Relaxed point defects in SiTe3O12Na2FH (Cm)

Each is one defect in a periodic cell, named by the atoms that it adds and removes. Nearby atoms may have rearranged, and its site needn't be the most stable one. Unless it was free, the lattice is the bulk crystal's, which may come from another functional.

One F vacancy (F3H4Na8O48Si4Te12, charge +1), loosely relaxed in r2SCAN:
79
Lattice="3.778 -7.1445 -5.7963 -3.778 -7.1445 5.7963 -11.6994 0 0.0907" pbc="T T T"
O -4.304 -7.144 -5.372
O 0.981 -8.515 -3.912
O -8.29 -7.144 -3.926
O 0.982 -5.774 -3.912
O -4.855 -9.318 -3.844
O -4.855 -4.969 -3.846
Na -6.977 -9.031 -2.949
Te 1.877 -7.146 -2.91
Na -6.978 -5.258 -2.948
Na -0.959 -9.034 -2.819
Na -0.959 -5.257 -2.819
F 0.215 -10.7 -1.886
O -3.043 -9.358 -1.864
O -3.044 -4.935 -1.867
F 0.215 -3.59 -1.885
O -5.48 -10.732 -1.758
O -8.943 -8.561 -1.848
O 0.363 -7.146 -1.787
O -8.945 -5.733 -1.845
O -5.481 -3.559 -1.759
H -10.72 -10.709 -1.169
H -10.72 -3.581 -1.169
O -1.184 -13.024 -0.382
O -7.024 -9.428 -0.372
O -1.197 -8.408 -0.391
O -3.635 -7.146 -0.399
O -1.199 -5.883 -0.393
O -7.023 -4.864 -0.374
O -1.183 -1.266 -0.382
O -7.027 -11.991 -0.332
O -9.482 -10.719 -0.317
O -9.482 -3.571 -0.317
O -7.027 -2.299 -0.331
H -4.594 -7.146 -0.208
Te -2.928 -12.506 0.012
Si -5.864 -10.711 0.025
Te -2.879 -9.045 0.036
Te -2.88 -5.246 0.035
Si -5.863 -3.579 0.024
Te -2.928 -1.783 0.013
Te -8.768 -12.525 0.062
Te -8.772 -8.911 0.052
Si -11.693 -7.144 0.085
Te -8.772 -5.378 0.053
Te -8.767 -1.764 0.061
O -4.673 -11.969 0.416
O -2.191 -10.763 0.424
O -4.693 -9.38 0.37
O -10.541 -8.439 0.448
O -8.072 -7.144 0.393
O -10.543 -5.846 0.449
O -4.692 -4.908 0.368
O -2.191 -3.527 0.424
O -4.674 -2.319 0.416
O -10.543 -12.99 0.456
O -10.541 -1.297 0.453
O -6.221 -10.688 1.805
O -6.221 -3.601 1.805
O -8.632 -9.327 1.925
O -2.797 -8.521 1.881
O -12.069 -7.143 1.857
O -2.797 -5.769 1.881
O -8.632 -4.961 1.925
Te -7.737 -10.704 2.923
Te -1.881 -7.146 2.886
Te -7.737 -3.586 2.923
Na -4.717 -9.041 3.044
Na -10.573 -8.804 3.04
Na -10.573 -5.485 3.041
Na -4.717 -5.25 3.044
O -6.853 -9.304 3.919
F -9.421 -7.146 3.937
O -6.854 -4.989 3.916
O -12.701 -8.555 3.955
O -3.401 -7.145 4.001
O -12.702 -5.737 3.958
H -8.666 -7.146 4.571
O -7.446 -7.145 5.431
Si -3.782 -7.144 5.79

One O vacancy (F4H4Na8O47Si4Te12, charge +2), loosely relaxed in r2SCAN:
79
Lattice="3.778 -7.1445 -5.7963 -3.778 -7.1445 5.7963 -11.6994 0 0.0907" pbc="T T T"
O -4.291 -7.095 -5.372
O -8.299 -7.133 -3.98
O -4.848 -9.292 -3.859
O 1.013 -8.529 -3.922
O 1.005 -5.758 -3.897
O -4.944 -5.005 -3.916
Te -3.932 -10.69 -2.855
Te 1.884 -7.14 -2.905
Te -3.984 -3.588 -2.852
Na -0.947 -9.007 -2.778
Na -0.972 -5.286 -2.8
Na -6.779 -8.826 -2.708
Na -6.776 -5.462 -2.553
F 0.213 -10.731 -1.936
O -3.053 -9.295 -1.861
O -3.118 -5.013 -1.896
F 0.182 -3.57 -1.928
O -8.915 -8.552 -1.835
F -5.625 -7.168 -1.804
O 0.372 -7.146 -1.781
O -8.928 -5.743 -1.815
O -5.514 -3.599 -1.757
O -5.427 -10.64 -1.733
H -10.725 -10.765 -1.243
H -4.862 -7.17 -1.177
H -10.775 -3.571 -1.2
O -6.829 -12.017 -0.435
O -1.191 -5.86 -0.37
O -1.209 -1.429 -0.437
O -1.094 -13.039 -0.33
O -9.485 -10.803 -0.306
O -7.054 -9.484 -0.336
O -1.167 -8.413 -0.343
O -3.636 -7.155 -0.337
O -7.067 -4.815 -0.317
O -9.558 -3.531 -0.273
O -7.046 -2.274 -0.342
Te -8.509 -12.45 0.008
Te -2.878 -12.47 0.03
Si -5.769 -10.673 0.041
Te -2.903 -8.952 0.036
Si -0.016 -7.136 0.001
Te -2.943 -5.353 0.025
Te -2.988 -1.841 0.021
Si -0.197 -0.2 -0.045
Te -8.762 -8.873 0.08
Te -8.793 -5.363 0.091
Si -5.877 -3.572 0.057
Te -8.78 -1.763 0.075
O -4.622 -11.96 0.43
O -2.181 -10.711 0.39
O -4.712 -4.867 0.406
O -2.284 -3.587 0.394
O -4.751 -2.252 0.401
O -4.685 -9.389 0.457
O -10.54 -8.453 0.454
O -8.075 -7.126 0.451
O -10.552 -5.852 0.485
O -10.467 -1.018 0.528
O -6.269 -10.781 1.796
O -6.208 -3.551 1.827
O -8.652 -9.362 1.935
O -2.806 -8.534 1.93
O -12.07 -7.135 1.9
O -2.797 -5.771 1.916
O -8.633 -4.923 1.956
Na -4.81 -9.095 2.903
Te -1.911 -7.154 2.892
Na -4.757 -5.25 2.949
Na -10.6 -8.839 3.05
Na -10.577 -5.483 2.957
O -6.894 -9.332 3.913
F -9.393 -7.143 3.925
O -6.815 -4.966 3.931
O -12.731 -8.537 3.99
O -12.731 -5.719 4.001
O -3.372 -7.061 4.101
H -8.621 -7.13 4.528
O -7.346 -7.142 5.403

One O vacancy (F4H4Na8O47Si4Te12, charge +1, atomic moments summing to 0.8 μB), loosely relaxed in r2SCAN:
79
Lattice="3.778 -7.1445 -5.7963 -3.778 -7.1445 5.7963 -11.6994 0 0.0907" pbc="T T T"
O -4.187 -7.165 -5.389
O -8.293 -7.103 -3.992
O -4.867 -9.321 -3.852
O 1.027 -8.519 -3.919
O 0.991 -5.752 -3.903
O -4.912 -4.963 -3.841
Te -3.956 -10.71 -2.854
Te 1.895 -7.121 -2.91
Te -3.985 -3.585 -2.857
Na -0.953 -9.009 -2.781
Na -0.973 -5.272 -2.794
Na -6.776 -8.834 -2.697
Na -6.752 -5.459 -2.534
F 0.228 -10.707 -1.929
O -3.076 -9.313 -1.863
O -3.095 -4.992 -1.873
F 0.201 -3.568 -1.918
O -8.887 -8.503 -1.85
F -5.616 -7.178 -1.815
O 0.374 -7.137 -1.794
O -8.934 -5.707 -1.832
O -5.462 -10.697 -1.732
O -5.489 -3.576 -1.72
H -10.691 -10.677 -1.231
H -4.848 -7.181 -1.185
H -10.747 -3.56 -1.19
O -1.118 -13.05 -0.352
O -6.977 -11.982 -0.355
O -9.481 -10.682 -0.361
O -1.179 -8.424 -0.38
O -3.646 -7.164 -0.352
O -1.195 -5.873 -0.371
O -1.191 -1.431 -0.419
O -7.023 -9.434 -0.319
O -7.057 -4.842 -0.308
O -9.548 -3.518 -0.269
O -7.039 -2.319 -0.348
Si -0.183 -0.188 -0.055
Te -8.683 -12.506 0.031
Te -2.901 -12.484 0.023
Te -2.909 -8.959 0.034
Si -0.014 -7.143 -0.005
Te -2.943 -5.361 0.023
Te -2.973 -1.846 0.031
Si -5.831 -10.704 0.051
Te -8.767 -8.886 0.067
Te -8.799 -5.361 0.084
Si -5.873 -3.579 0.059
Te -8.751 -1.746 0.076
O -4.669 -12.011 0.404
O -2.2 -10.727 0.384
O -4.676 -9.431 0.446
O -10.536 -8.415 0.44
O -8.091 -7.123 0.439
O -4.71 -4.87 0.416
O -2.28 -3.594 0.412
O -4.734 -2.263 0.439
O -10.565 -5.825 0.465
O -10.45 -0.999 0.521
O -6.239 -10.748 1.822
O -6.223 -3.562 1.832
O -8.648 -9.345 1.937
O -2.805 -8.533 1.924
O -12.071 -7.177 1.859
O -2.814 -5.793 1.897
O -8.638 -4.945 1.955
Na -4.802 -9.099 2.904
Te -1.886 -7.149 2.884
Na -10.597 -8.838 3.047
Na -10.57 -5.482 3.006
Na -4.736 -5.223 2.964
O -6.886 -9.33 3.928
F -9.396 -7.154 3.935
O -12.668 -5.736 3.891
O -6.824 -4.981 3.925
O -12.735 -8.555 3.981
O -3.365 -7.061 4.091
H -8.628 -7.146 4.545
O -7.35 -7.157 5.405

One H vacancy (F4H3Na8O48Si4Te12, charge -1), loosely relaxed in r2SCAN:
79
Lattice="3.778 -7.1445 -5.7963 -3.778 -7.1445 5.7963 -11.6994 0 0.0907" pbc="T T T"
O -4.303 -7.144 -5.373
O -8.313 -7.144 -3.954
O -4.871 -9.36 -3.866
O 0.991 -8.53 -3.902
O 0.991 -5.758 -3.902
O -4.872 -4.929 -3.867
Te -3.965 -10.707 -2.856
Te 1.898 -7.145 -2.912
Te -3.965 -3.583 -2.855
Na -0.954 -9.029 -2.777
Na -0.954 -5.259 -2.777
Na -6.767 -8.779 -2.703
Na -6.77 -5.507 -2.705
F -5.731 -7.141 -2.065
F 0.226 -10.716 -1.893
O -3.065 -9.317 -1.876
O -3.065 -4.977 -1.879
F 0.225 -3.573 -1.893
O -8.932 -8.555 -1.833
O 0.373 -7.145 -1.794
O -8.932 -5.737 -1.831
O -5.474 -10.729 -1.729
O -5.475 -3.561 -1.73
H -10.706 -10.716 -1.172
H -10.706 -3.574 -1.171
O -1.185 -13.011 -0.394
O -1.172 -8.426 -0.374
O -1.173 -5.864 -0.374
O -1.185 -1.278 -0.394
O -7.031 -11.996 -0.326
O -9.49 -10.716 -0.332
O -7.032 -9.452 -0.313
O -3.604 -7.145 -0.281
O -7.033 -4.837 -0.313
O -9.49 -3.573 -0.332
O -7.031 -2.292 -0.326
Te -2.922 -12.471 0.019
Te -2.941 -8.924 0.015
Si -0.01 -7.144 -0.003
Te -2.94 -5.365 0.014
Te -2.923 -1.819 0.02
Te -8.775 -12.524 0.075
Si -5.853 -10.715 0.055
Te -8.765 -8.91 0.068
Te -8.766 -5.378 0.068
Si -5.853 -3.573 0.054
Te -8.774 -1.765 0.075
O -10.55 -12.99 0.435
O -4.699 -12.027 0.411
O -2.236 -10.708 0.373
O -4.682 -9.449 0.448
O -8.094 -7.144 0.448
O -4.68 -4.838 0.445
O -2.236 -3.581 0.373
O -4.701 -2.26 0.413
O -10.548 -1.296 0.433
O -10.537 -8.437 0.454
O -10.539 -5.849 0.455
O -6.217 -10.728 1.834
O -6.217 -3.56 1.834
O -8.636 -9.334 1.946
O -2.757 -8.55 1.91
O -12.059 -7.144 1.872
O -2.758 -5.74 1.91
O -8.637 -4.955 1.945
Te -1.886 -7.145 2.889
Na -4.731 -9.041 2.991
Na -4.73 -5.248 2.99
Na -10.574 -8.827 3.067
Na -10.576 -5.46 3.068
O -6.859 -9.31 3.914
O -6.858 -4.983 3.911
O -12.695 -8.546 3.968
F -9.392 -7.144 3.961
O -3.412 -7.145 4.002
O -12.696 -5.746 3.97
H -8.624 -7.144 4.594
O -7.407 -7.145 5.432
Si -3.788 -7.144 5.788

One Si vacancy (F4H4Na8O48Si3Te12, charge -4), loosely relaxed in r2SCAN:
79
Lattice="3.778 -7.1445 -5.7963 -3.778 -7.1445 5.7963 -11.6994 0 0.0907" pbc="T T T"
O -4.161 -7.145 -5.443
O 0.886 -8.519 -3.866
O 0.886 -5.766 -3.865
O -4.726 -9.305 -3.829
O -8.29 -7.141 -3.771
O -4.724 -4.984 -3.828
Na -6.861 -8.75 -2.969
Na -6.861 -5.535 -2.962
Te 1.882 -7.143 -2.928
Na -0.934 -9.094 -2.743
Na -0.933 -5.193 -2.743
F 0.288 -10.708 -1.859
O -3.025 -9.342 -1.883
F -5.633 -7.144 -1.872
O -3.023 -4.947 -1.882
F 0.288 -3.581 -1.857
O -5.499 -10.688 -1.766
O -8.984 -8.586 -1.795
O 0.383 -7.145 -1.763
O -8.989 -5.703 -1.792
O -5.499 -3.601 -1.767
H -4.856 -7.144 -1.248
H -10.62 -10.712 -1.126
H -10.621 -3.578 -1.124
O -1.286 -12.96 -0.361
O -1.178 -8.411 -0.402
O -3.618 -7.144 -0.44
O -1.178 -5.876 -0.401
O -1.289 -1.323 -0.361
O -7.037 -11.942 -0.349
O -9.455 -10.674 -0.344
O -7.031 -9.396 -0.317
O -7.03 -4.893 -0.319
O -9.454 -3.616 -0.344
O -7.036 -2.347 -0.35
Te -2.951 -12.491 0.033
Si -5.865 -10.669 0.027
Te -2.927 -8.952 0.007
Si -0.01 -7.143 -0.002
Te -2.925 -5.335 0.007
Si -5.865 -3.619 0.027
Te -2.953 -1.798 0.033
Te -8.763 -12.549 0.058
Te -8.792 -8.908 0.054
Te -8.792 -5.379 0.055
Te -8.761 -1.742 0.056
O -4.721 -9.361 0.332
O -4.719 -4.924 0.329
O -4.71 -11.957 0.401
O -2.293 -10.679 0.411
O -2.292 -3.607 0.412
O -4.712 -2.329 0.404
O -10.45 -12.903 0.511
O -10.557 -8.427 0.495
O -8.109 -7.144 0.454
O -10.559 -5.859 0.498
O -10.449 -1.388 0.504
O -6.197 -10.661 1.812
O -2.777 -8.54 1.837
O -12.093 -7.143 1.85
O -2.779 -5.749 1.837
O -6.197 -3.627 1.811
O -8.671 -9.36 1.918
O -8.67 -4.931 1.919
Te -7.73 -10.711 2.925
Te -1.9 -7.145 2.896
Te -7.731 -3.578 2.923
Na -10.559 -8.815 3.068
Na -10.56 -5.472 3.069
Na -4.636 -8.945 3.268
Na -4.637 -5.344 3.269
O -6.939 -9.296 3.882
O -12.641 -8.562 3.919
F -9.39 -7.144 3.923
O -3.395 -7.146 3.881
O -12.642 -5.73 3.921
O -6.938 -4.993 3.88
H -8.616 -7.144 4.633
O -7.581 -7.143 5.477

One Si vacancy (F4H4Na8O48Si3Te12, charge -3, atomic moments summing to 0.9 μB), loosely relaxed in r2SCAN:
79
Lattice="3.778 -7.1445 -5.7963 -3.778 -7.1445 5.7963 -11.6994 0 0.0907" pbc="T T T"
O -4.193 -7.143 -5.408
O 0.907 -8.512 -3.89
O 0.906 -5.775 -3.89
O -4.74 -9.325 -3.822
O -8.268 -7.141 -3.765
O -4.739 -4.965 -3.821
Na -6.84 -8.74 -2.927
Na -6.841 -5.542 -2.923
Te -9.789 -7.143 -2.827
Na -0.909 -9.109 -2.736
Na -0.908 -5.18 -2.733
O -3.016 -9.354 -1.885
F -5.597 -7.144 -1.856
O -3.015 -4.938 -1.887
F 0.274 -10.744 -1.816
O -8.995 -8.597 -1.796
O 0.396 -7.145 -1.774
O -9.001 -5.69 -1.793
F 0.271 -3.541 -1.813
O -5.485 -10.714 -1.747
O -5.485 -3.575 -1.748
H -4.824 -7.144 -1.23
H -10.624 -10.722 -1.097
H -10.628 -3.564 -1.093
O -1.347 -13.202 -0.397
O -1.154 -8.426 -0.421
O -3.59 -7.145 -0.409
O -1.155 -5.864 -0.42
O -1.348 -1.087 -0.4
O -7.049 -11.936 -0.332
O -9.446 -10.671 -0.333
O -7.016 -9.391 -0.321
O -7.018 -4.897 -0.324
O -9.45 -3.616 -0.328
O -7.048 -2.352 -0.332
Te -3.009 -12.524 0.032
Si -5.876 -10.666 0.036
Te -2.892 -8.974 -0.002
Te -2.892 -5.315 -0.003
Si -5.876 -3.622 0.036
Te -3.009 -1.765 0.033
Te -8.774 -12.549 0.07
Te -8.784 -8.908 0.058
Si -11.692 -7.144 0.087
Te -8.787 -5.379 0.059
Te -8.771 -1.739 0.068
O -2.24 -10.77 0.331
O -4.676 -4.888 0.349
O -2.241 -3.519 0.332
O -4.74 -11.967 0.437
O -4.676 -9.399 0.352
O -8.096 -7.143 0.429
O -4.742 -2.319 0.439
O -10.477 -12.878 0.502
O -10.545 -8.424 0.494
O -10.548 -5.861 0.497
O -10.473 -1.399 0.496
O -6.198 -10.629 1.826
O -2.706 -8.602 1.827
O -12.088 -7.144 1.838
O -2.709 -5.689 1.827
O -6.199 -3.659 1.826
O -8.651 -9.333 1.932
O -8.652 -4.957 1.933
Te -7.733 -10.699 2.931
Te -1.892 -7.146 2.882
Te -7.733 -3.592 2.932
Na -10.594 -8.845 3.041
Na -10.596 -5.445 3.045
Na -4.652 -8.95 3.176
Na -4.65 -5.338 3.18
O -3.434 -7.145 3.793
O -6.93 -9.275 3.91
O -12.651 -8.544 3.934
F -9.468 -7.145 3.921
O -12.654 -5.748 3.937
O -6.929 -5.017 3.907
H -8.718 -7.145 4.617
O -7.654 -7.144 5.486

One Te vacancy (F4H4Na8O48Si4Te11, charge -6), loosely relaxed in r2SCAN:
79
Lattice="3.778 -7.1445 -5.7963 -3.778 -7.1445 5.7963 -11.6994 0 0.0907" pbc="T T T"
Si 3.66 -7.141 -5.759
O -4.242 -7.144 -5.481
O -8.297 -7.137 -4.098
O 0.911 -8.57 -4.003
O 0.92 -5.732 -4.003
O -4.798 -9.224 -3.873
O -4.797 -5.061 -3.876
Te -3.95 -10.651 -2.886
Na -7.094 -8.645 -2.949
Na -7.09 -5.63 -2.949
Te -3.951 -3.635 -2.882
Na -0.539 -8.851 -2.472
Na -0.536 -5.442 -2.479
O -3.083 -9.236 -1.882
O -3.082 -5.053 -1.886
F 0.3 -10.776 -1.8
O -5.511 -10.566 -1.801
O -8.949 -8.697 -1.769
F -5.654 -7.142 -1.843
O -8.945 -5.57 -1.767
O -5.513 -3.729 -1.802
F 0.304 -3.515 -1.807
O 0.429 -7.147 -1.499
H -4.877 -7.142 -1.207
H -10.591 -10.755 -1.066
H -10.595 -3.537 -1.065
O -1.218 -13.002 -0.543
O -1.215 -1.283 -0.545
O -7.072 -11.942 -0.434
O -7.08 -2.353 -0.438
O -1.212 -8.422 -0.282
O -3.703 -7.142 -0.343
O -1.211 -5.87 -0.293
O -9.528 -10.758 -0.226
O -6.984 -9.425 -0.172
O -6.977 -4.867 -0.162
O -9.54 -3.528 -0.209
Te -8.78 -12.524 0.032
Si -5.87 -10.704 0.014
Te -2.936 -8.955 0.032
Te -8.788 -8.876 0
Te -8.786 -5.408 0.003
Te -2.933 -5.327 0.029
Si -5.869 -3.582 0.014
Te -8.783 -1.765 0.034
Te -2.942 -12.51 0.064
Si -11.616 -7.144 0.142
O -4.77 -2.281 0.148
Te -2.944 -1.779 0.061
O -4.764 -11.998 0.16
O -2.25 -10.692 0.326
O -2.239 -3.593 0.314
O -10.518 -12.999 0.417
O -10.516 -1.274 0.429
O -4.69 -9.438 0.454
O -4.682 -4.839 0.461
O -8.09 -7.143 0.555
O -10.518 -8.46 0.693
O -10.519 -5.831 0.694
O -6.186 -10.843 1.818
O -6.183 -3.435 1.818
O -8.614 -9.417 1.925
O -2.849 -8.512 1.92
O -12.098 -7.145 1.899
O -2.839 -5.769 1.92
O -8.607 -4.875 1.927
Te -1.918 -7.145 2.891
Na -4.739 -9.137 3.036
Na -10.536 -8.832 3.03
Na -10.532 -5.455 3.028
Na -4.737 -5.151 3.034
O -6.846 -9.397 3.897
O -12.71 -8.567 3.911
F -9.393 -7.144 3.896
O -12.703 -5.728 3.912
O -6.842 -4.886 3.898
O -3.406 -7.143 4.011
H -8.516 -7.145 4.518
O -7.436 -7.143 5.205

One interstitial F atom (F5H4Na8O48Si4Te12, charge +1), loosely relaxed in r2SCAN:
81
Lattice="3.778 -7.1445 -5.7963 -3.778 -7.1445 5.7963 -11.6994 0 0.0907" pbc="T T T"
O -4.261 -7.169 -5.37
O -4.858 -9.393 -3.888
O 1.03 -8.548 -3.9
O -8.28 -7.134 -3.918
O 0.998 -5.773 -3.894
O -4.867 -4.945 -3.858
Na -6.934 -5.429 -3.038
Te 1.886 -7.161 -2.909
Na -0.935 -9.038 -2.765
Na -6.82 -8.875 -2.779
Na -0.973 -5.27 -2.806
F -5.252 -7.402 -2.252
F 0.226 -10.722 -1.9
O -3.072 -9.321 -1.881
O -3.095 -4.987 -1.869
F 0.198 -3.586 -1.916
O -5.474 -10.738 -1.758
O -8.909 -8.541 -1.823
O 0.375 -7.157 -1.778
O -8.947 -5.74 -1.794
O -5.44 -3.535 -1.694
H -4.594 -7.269 -1.523
H -10.709 -10.735 -1.18
H -10.738 -3.582 -1.206
F -6.375 -6.014 -0.93
O -1.158 -13.009 -0.369
O -1.192 -8.458 -0.39
O -3.657 -7.144 -0.362
O -1.206 -5.911 -0.396
O -1.135 -1.285 -0.384
O -7.016 -12.001 -0.337
O -9.479 -10.74 -0.332
O -7.027 -9.43 -0.331
O -7.014 -4.851 -0.35
O -9.465 -3.624 -0.326
O -7.042 -2.392 -0.338
Te -2.905 -12.488 0.023
Si -5.848 -10.724 0.043
Te -2.937 -8.958 0.026
Si -0.059 -7.198 0.003
Te -2.919 -5.347 0.029
Te -2.868 -1.791 0.016
Te -8.749 -12.544 0.063
Te -8.782 -8.941 0.066
Te -8.941 -5.437 0.105
Si -5.716 -3.443 0.086
Te -8.763 -1.772 0.069
O -4.68 -12.02 0.399
O -2.234 -10.721 0.391
O -4.702 -9.431 0.4
O -2.223 -3.572 0.371
O -4.66 -2.18 0.44
O -10.52 -13.012 0.451
O -10.549 -8.459 0.45
O -8.155 -7.134 0.485
O -10.666 -5.859 0.519
O -4.661 -4.783 0.462
O -10.527 -1.308 0.466
O -6.212 -10.73 1.824
O -6.21 -3.567 1.805
O -8.639 -9.344 1.943
O -2.803 -8.541 1.898
O -12.088 -7.214 1.871
O -2.773 -5.771 1.898
O -8.609 -4.985 1.915
Te -7.729 -10.719 2.935
Te -1.894 -7.169 2.892
Te -7.725 -3.576 2.934
Na -4.746 -9.04 2.975
Na -10.591 -8.84 3.036
Na -4.706 -5.256 3.024
Na -10.552 -5.501 3.112
O -6.836 -9.315 3.924
O -6.836 -4.98 3.905
O -12.705 -8.596 3.971
F -9.401 -7.193 3.979
O -3.401 -7.155 4.011
O -12.682 -5.776 3.965
H -8.618 -7.171 4.589
O -7.372 -7.142 5.411
Si -15.469 -7.15 5.88

One interstitial F atom (F5H4Na8O48Si4Te12, charge -1), loosely relaxed in r2SCAN:
81
Lattice="3.778 -7.1445 -5.7963 -3.778 -7.1445 5.7963 -11.6994 0 0.0907" pbc="T T T"
O -4.305 -7.163 -5.358
O -4.848 -9.339 -3.859
O 0.977 -8.528 -3.914
O -8.299 -7.154 -3.943
O 0.997 -5.771 -3.903
O -4.864 -4.97 -3.859
Na -6.964 -9.07 -2.906
Te 1.893 -7.162 -2.911
Te -3.966 -3.589 -2.866
Na -0.946 -9.06 -2.783
Na -6.793 -5.544 -2.754
Na -0.954 -5.27 -2.786
F 0.235 -10.734 -1.898
O -3.07 -9.329 -1.884
F -5.665 -7.245 -1.869
O -3.089 -5.007 -1.89
F 0.209 -3.592 -1.865
O -8.939 -8.534 -1.815
O 0.358 -7.166 -1.805
O -8.921 -5.749 -1.841
O -5.439 -10.735 -1.708
O -5.48 -3.59 -1.743
H -10.677 -10.734 -1.202
H -4.915 -7.212 -1.244
H -10.741 -3.591 -1.123
O -1.18 -13.018 -0.381
O -1.181 -8.444 -0.382
O -3.642 -7.162 -0.369
O -1.192 -5.901 -0.4
O -1.193 -1.274 -0.402
O -7.026 -12.013 -0.309
O -9.49 -10.733 -0.316
O -7.028 -9.455 -0.31
O -7.028 -4.868 -0.337
O -9.476 -3.59 -0.338
O -7.031 -2.31 -0.339
Te -2.926 -12.497 0.016
Si -5.857 -10.732 0.041
Te -2.929 -8.965 0.015
Si -0.005 -7.163 -0.009
Te -2.922 -5.348 0.017
Si -5.86 -3.588 0.043
Te -2.924 -1.824 0.016
Te -8.77 -12.54 0.057
Te -8.77 -8.925 0.057
Te -8.776 -5.393 0.067
Te -8.777 -1.785 0.066
O -2.251 -3.586 0.333
O -4.688 -12.025 0.431
O -2.236 -10.731 0.379
O -4.692 -9.436 0.433
O -8.081 -7.158 0.438
O -10.537 -5.885 0.417
O -4.695 -4.881 0.41
O -4.699 -2.287 0.406
O -10.539 -1.293 0.413
O -10.544 -13.005 0.456
O -10.544 -8.461 0.452
O -6.214 -10.732 1.833
O -6.219 -3.583 1.823
O -8.644 -9.35 1.939
O -2.782 -8.546 1.892
O -12.077 -7.169 1.854
O -2.798 -5.79 1.885
O -8.621 -4.981 1.937
F -11.698 -3.615 2.266
Te -1.885 -7.158 2.888
Na -10.718 -5.281 2.917
Te -7.752 -3.587 2.928
Na -4.728 -9.057 3.014
Na -4.725 -5.263 3.006
Na -10.571 -8.779 3.053
O -6.868 -9.316 3.907
F -9.438 -7.068 3.927
O -6.844 -4.99 3.912
O -12.701 -8.575 3.954
O -3.42 -7.153 3.991
O -12.714 -5.79 3.984
H -8.684 -7.104 4.553
O -7.42 -7.156 5.423
Si -3.785 -7.156 5.786

One interstitial Na atom (F4H4Na9O48Si4Te12, charge +1), loosely relaxed in r2SCAN:
81
Lattice="3.778 -7.1445 -5.7963 -3.778 -7.1445 5.7963 -11.6994 0 0.0907" pbc="T T T"
O -4.332 -7.148 -5.374
O -8.307 -7.114 -3.953
O -4.884 -9.335 -3.875
O 0.991 -8.53 -3.93
O 0.964 -5.763 -3.923
O -4.907 -4.939 -3.883
Na -1.02 -8.99 -2.905
Te 1.871 -7.139 -2.93
Na -6.832 -8.845 -2.785
Na -0.982 -5.257 -2.811
Na -6.767 -5.522 -2.643
F 0.334 -10.717 -2.05
O -3.097 -9.312 -1.894
O -8.932 -8.538 -1.856
F -5.636 -7.208 -1.856
O -3.104 -4.986 -1.903
F 0.181 -3.572 -1.908
O -5.497 -10.717 -1.756
O 0.35 -7.167 -1.81
O -8.949 -5.731 -1.849
O -5.504 -3.572 -1.758
H -10.464 -10.716 -1.522
H -4.877 -7.175 -1.226
H -10.761 -3.573 -1.187
O -1.185 -12.936 -0.37
O -7.042 -11.995 -0.356
O -9.48 -10.716 -0.405
O -7.042 -9.437 -0.355
O -1.185 -8.496 -0.371
O -3.655 -7.141 -0.383
O -1.214 -5.913 -0.416
O -1.214 -1.231 -0.416
O -7.052 -4.85 -0.34
O -9.526 -3.573 -0.329
O -7.053 -2.295 -0.342
Te -8.769 -12.534 0.044
Te -2.978 -12.496 -0.001
Si -5.881 -10.716 0.026
Te -8.769 -8.897 0.043
Te -2.979 -8.936 -0.001
Si -0.027 -7.159 -0.025
Te -2.936 -5.33 -0.004
Si -5.876 -3.571 0.032
Te -2.937 -1.814 -0.003
Te -8.8 -5.375 0.051
Te -8.799 -1.773 0.052
Na -11.763 -10.726 0.279
O -2.224 -3.572 0.347
O -10.581 -12.927 0.408
O -4.727 -12.012 0.401
O -2.291 -10.716 0.379
O -4.729 -9.42 0.405
O -10.58 -8.505 0.406
O -8.108 -7.141 0.424
O -10.558 -5.885 0.443
O -4.704 -4.862 0.396
O -4.707 -2.277 0.397
O -10.556 -1.255 0.44
O -6.252 -10.717 1.803
O -12.085 -7.173 1.843
O -6.236 -3.57 1.811
O -8.684 -9.348 1.914
O -2.814 -8.526 1.873
O -2.786 -5.755 1.868
O -8.661 -4.952 1.921
Te -7.764 -10.717 2.917
Te -1.908 -7.149 2.864
Na -4.798 -5.297 2.888
Te -7.765 -3.571 2.914
Na -4.76 -9.032 2.986
Na -10.611 -5.443 3.013
Na -10.547 -8.767 3.147
O -6.882 -9.306 3.896
O -12.728 -8.559 3.946
F -9.416 -7.083 3.941
O -12.711 -5.755 3.943
O -6.873 -4.977 3.9
O -3.428 -7.122 3.987
H -8.657 -7.115 4.569
O -7.432 -7.147 5.411
Si -3.806 -7.129 5.772
